Relaxed surfaces of Fe21Al2B6 (Fm-3m)

Miller indices refer to the conventional cell with roughly a = 10.6 Å. A slab's termination, or an adsorbate's site, needn't be the most stable one. Unless it was free, the lattice is the bulk crystal's, which may come from another functional.

A (111) slab (4 Al, 12 B and 42 Fe atoms, net moment 92.5 μB), relaxed in RPBE:
58
Lattice="7.5855 0 0 -3.7927 6.5692 0 0 0 25.0988" pbc="T T F"
Fe 2.075 1.198 7.106
Fe 5.511 1.198 7.106
Fe 3.793 4.174 7.106
Fe 0 2.7 7.403
Fe -1.454 5.219 7.403
Fe 1.454 5.219 7.403
B 3.793 0.164 7.747
B 2.038 3.203 7.747
B 5.547 3.203 7.747
Al 0 0 7.981
Fe 3.793 2.19 8.437
Fe 0 4.379 9.356
Fe 2.494 0.065 9.466
Fe 5.091 0.065 9.466
Fe 1.304 2.127 9.466
Fe 6.282 2.127 9.466
Fe 2.602 4.377 9.466
Fe 4.983 4.377 9.466
Fe 0 0 10.46
Al 3.793 2.19 10.944
B 0 1.973 11.162
B -2.084 5.583 11.162
B 2.084 5.583 11.162
Fe -1.299 3.629 11.562
Fe 1.299 3.629 11.562
Fe 0 5.88 11.562
Fe 1.764 1.019 11.842
Fe 5.821 1.019 11.842
Fe 3.793 4.532 11.842
Fe 0 2.037 13.257
Fe -2.029 5.551 13.257
Fe 2.029 5.551 13.257
Fe 3.793 0.689 13.536
Fe 2.493 2.94 13.536
Fe 5.092 2.94 13.536
B 1.709 0.987 13.936
B 5.877 0.987 13.936
B 3.793 4.596 13.936
Al 0 4.379 14.155
Fe 0 0 14.639
Fe -1.19 2.193 15.633
Fe 1.19 2.193 15.633
Fe -2.489 4.442 15.633
Fe 2.489 4.442 15.633
Fe -1.299 6.504 15.633
Fe 1.299 6.504 15.633
Fe 3.793 2.19 15.743
Fe 0 4.379 16.662
Al 0 0 17.118
B -1.754 3.367 17.352
B 1.754 3.367 17.352
B 0 6.405 17.352
Fe 2.338 1.35 17.696
Fe 5.247 1.35 17.696
Fe 3.793 3.869 17.696
Fe 0 2.396 17.993
Fe -1.718 5.371 17.993
Fe 1.718 5.371 17.993

A (111) slab with Cl added as an adsorbate (4 Al, 12 B, 1 Cl and 42 Fe atoms, net moment 92.1 μB), relaxed in RPBE with the first 29 atoms held:
59
Lattice="7.5855 0 0 -3.7927 6.5692 0 0 0 25.0988" pbc="T T F"
Fe 2.075 1.198 5.856
Fe 5.511 1.198 5.856
Fe 3.793 4.174 5.856
Fe 0 2.7 6.153
Fe -1.454 5.219 6.153
Fe 1.454 5.219 6.153
B 3.793 0.164 6.497
B 2.038 3.203 6.497
B 5.547 3.203 6.497
Al 0 0 6.731
Fe 3.793 2.19 7.187
Fe 0 4.379 8.106
Fe 2.494 0.065 8.216
Fe 5.091 0.065 8.216
Fe 1.304 2.127 8.216
Fe 6.282 2.127 8.216
Fe 2.602 4.377 8.216
Fe 4.983 4.377 8.216
Fe 0 0 9.21
Al 3.793 2.19 9.694
B 0 1.973 9.912
B -2.084 5.583 9.912
B 2.084 5.583 9.912
Fe -1.299 3.629 10.312
Fe 1.299 3.629 10.312
Fe 0 5.88 10.312
Fe 1.764 1.019 10.592
Fe 5.821 1.019 10.592
Fe 3.793 4.532 10.592
Fe -0.004 2.06 12.011
Fe -2.013 5.542 12.007
Fe 2.007 5.543 12.011
Fe 3.792 0.682 12.264
Fe 2.485 2.945 12.275
Fe 5.098 2.945 12.264
B 1.719 1.002 12.691
B 5.856 0.998 12.701
B 3.785 4.58 12.691
Al -0.002 4.38 12.976
Fe -0.001 0.001 13.31
Fe -1.194 2.196 14.408
Fe 1.189 2.206 14.404
Fe 3.814 2.178 14.397
Fe -2.475 4.428 14.369
Fe 2.476 4.437 14.404
Fe -1.279 6.499 14.369
Fe 1.294 6.505 14.408
Fe 0.01 4.374 15.498
Al -3.753 6.546 15.7
B -1.746 3.378 16.116
B -0.006 6.392 16.116
B 1.687 3.405 16.206
Fe 2.386 1.405 16.395
Fe 3.769 3.8 16.395
Fe 5.154 1.404 16.571
Fe -1.762 5.397 16.724
Fe -0.041 2.316 16.812
Fe 1.766 5.446 16.812
Cl 6.297 0.744 18.511

A (111) slab with N added as an adsorbate (4 Al, 12 B, 42 Fe and 1 N atoms, net moment 90.9 μB), relaxed in RPBE with the first 39 atoms held:
59
Lattice="7.5855 0 0 -3.7927 6.5692 0 0 0 25.0988" pbc="T T F"
Fe 2.075 1.198 5.856
Fe 5.511 1.198 5.856
Fe 3.793 4.174 5.856
Fe 0 2.7 6.153
Fe -1.454 5.219 6.153
Fe 1.454 5.219 6.153
B 3.793 0.164 6.497
B 2.038 3.203 6.497
B 5.547 3.203 6.497
Al 0 0 6.731
Fe 3.793 2.19 7.187
Fe 0 4.379 8.106
Fe 2.494 0.065 8.216
Fe 5.091 0.065 8.216
Fe 1.304 2.127 8.216
Fe 6.282 2.127 8.216
Fe 2.602 4.377 8.216
Fe 4.983 4.377 8.216
Fe 0 0 9.21
Al 3.793 2.19 9.694
B 0 1.973 9.912
B -2.084 5.583 9.912
B 2.084 5.583 9.912
Fe -1.299 3.629 10.312
Fe 1.299 3.629 10.312
Fe 0 5.88 10.312
Fe 1.764 1.019 10.592
Fe 5.821 1.019 10.592
Fe 3.793 4.532 10.592
Fe 0 2.037 12.007
Fe -2.029 5.551 12.007
Fe 2.029 5.551 12.007
Fe 3.793 0.689 12.286
Fe 2.493 2.94 12.286
Fe 5.092 2.94 12.286
B 1.709 0.987 12.686
B 5.877 0.987 12.686
B 3.793 4.596 12.686
Al 0 4.379 12.905
Fe 7.582 0.002 13.39
Fe -1.197 2.215 14.373
Fe 1.2 2.191 14.414
Fe 3.801 2.185 14.4
Fe -2.483 4.434 14.38
Fe 2.495 4.434 14.414
Fe -1.289 6.502 14.38
Fe 1.276 6.498 14.373
Fe 0.02 4.367 15.461
Al -3.626 6.472 15.815
B -1.77 3.363 16.1
B -0.005 6.42 16.1
B 1.663 3.419 16.247
Fe 2.396 1.42 16.434
Fe 3.76 3.783 16.434
Fe 5.071 1.451 16.478
Fe -0.115 2.252 16.761
Fe -1.666 5.341 16.788
Fe 1.785 5.542 16.761
N 6.532 0.608 17.198
